Relaxed structures: Ba3LaTi4O12

One point defect at a time was put into Ba3LaTi4O12: O vacancy (site 1 of 3); Ba vacancy (site 1 of 3); Ba vacancy (site 2 of 3). The perfect cell has 40 atoms. Its lattice was held, and the atoms relaxed.

Ba3LaTi4O12 (P4/mmm), relaxed in PBEsol:
{"group": "P4/mmm", "cell": {"a": 5.598, "c": 7.886}, "sites": [["Ba", "1a", 0, 0, 0], ["Ba", "1b", 0, 0, 0.5], ["Ba", "1c", 0.5, 0.5, 0], ["La", "1d", 0.5, 0.5, 0.5], ["O", "2e", 0, 0.5, 0.5], ["O", "2f", 0, 0.5, 0], ["O", "8r", 0.2554, 0.2554, 0.2588], ["Ti", "4i", 0, 0.5, 0.2516]]}

A neutral O vacancy (site 1 of 3) in Ba3LaTi4O12 (P4/mmm), 40-atom cell, relaxed in PBEsol:
{"group": "Fmmm", "cell": {"a": 11.196, "b": 11.196, "c": 15.771}, "sites": [["Ba", "8c", 0, 0.25, 0.25], ["Ba", "8d", 0.25, 0, 0.25], ["Ba", "8g", 0.2489, 0, 0.5], ["La", "8h", 0, 0.2449, 0.5], ["O", "4b", 0, 0, 0.5], ["O", "8e", 0.25, 0.25, 0], ["O", "8f", 0.25, 0.25, 0.25], ["O", "8i", 0, 0, 0.2486], ["O", "32p", 0.1205, 0.1259, 0.1169], ["O", "32p", 0.1225, 0.1274, 0.3784], ["Ti", "8i", 0, 0, 0.13], ["Ti", "8i", 0, 0, 0.3773], ["Ti", "16j", 0.25, 0.25, 0.1235]]}

A neutral Ba vacancy (site 1 of 3) in Ba3LaTi4O12 (P4/mmm), 40-atom cell, relaxed in PBEsol:
39
Lattice="-5.5978 5.5978 0 -5.5978 -5.5978 0 5.5978 0 7.8857" pbc="T T T"
O -5.604 -2.719 0.036
O -8.367 0.007 0.033
O -2.849 0.007 0.033
O -5.604 2.8 0.037
Ti -5.604 -2.917 1.913
Ti -8.446 -0.086 1.918
Ti -2.763 -0.087 1.918
Ti -5.603 2.779 1.901
O -7.018 1.476 2.049
O -4.151 -4.099 2.086
O -7.05 -1.379 2.068
O -4.162 -1.38 2.072
O -1.48 -1.433 2.135
O -4.195 1.476 2.052
O -1.463 1.498 2.082
O -4.133 4.164 2.139
La -2.786 -2.911 3.915
Ba -5.604 -0.029 3.93
Ba -0.007 -0.032 3.946
La -2.813 2.687 3.915
O -2.81 -5.453 3.975
O -0.017 -2.782 3.994
O -2.799 0.145 3.974
O -0.017 2.808 3.959
O -1.467 -4.092 5.843
O -4.134 -1.423 5.788
O -4.147 1.506 5.838
O -1.479 4.176 5.793
Ti -0.006 -2.92 5.899
O -1.444 -1.363 5.872
O 1.427 -1.364 5.868
Ti -2.853 -0.095 5.902
Ti 2.839 -0.095 5.903
O -1.409 1.477 5.891
O 1.392 1.477 5.887
Ti -0.007 2.752 5.88
Ba -0.008 -0.022 7.877
Ba -2.806 2.764 7.873
Ba 2.792 2.764 7.873

A neutral Ba vacancy (site 2 of 3) in Ba3LaTi4O12 (P4/mmm), 40-atom cell, relaxed in PBEsol:
39
Lattice="-5.5978 5.5978 0 -5.5978 -5.5978 0 5.5978 0 7.8857" pbc="T T T"
O -5.616 -2.771 0.041
O -8.432 -0.012 0.018
O -5.616 2.826 0.033
O -2.835 -0.013 0.067
O -4.191 -4.145 2.007
Ti -5.502 -2.868 1.967
O -1.492 -1.451 2.04
Ti -8.368 -0.013 1.961
Ti -2.686 -0.024 1.963
O -7.084 1.416 2.025
O -1.485 1.457 2.017
Ti -5.495 2.86 1.975
O -4.189 4.158 2.045
O -7.088 -1.408 2.076
O -4.197 -1.448 2.108
O -4.215 1.457 2.072
O -2.803 -5.496 3.95
La -2.664 -2.833 3.887
Ba -5.573 -0.006 3.932
La -2.624 2.689 3.902
O -0.158 -2.848 3.955
O -2.847 0.072 3.963
O -0.127 2.813 3.961
Ti 0.095 -2.734 5.818
O -4.219 -1.436 5.827
Ti -2.679 -0.02 5.833
Ti 2.82 -0.001 5.794
Ti 0.091 2.737 5.835
O -1.502 4.188 5.835
O -1.49 -4.187 5.892
O -1.496 -1.446 5.878
O 1.387 -1.429 5.879
O -1.49 1.448 5.904
O 1.392 1.447 5.917
O -4.228 1.457 5.85
Ba -5.578 0.006 7.839
Ba -2.771 -2.808 7.869
Ba 0.029 0.007 7.882
Ba -2.772 2.8 7.861
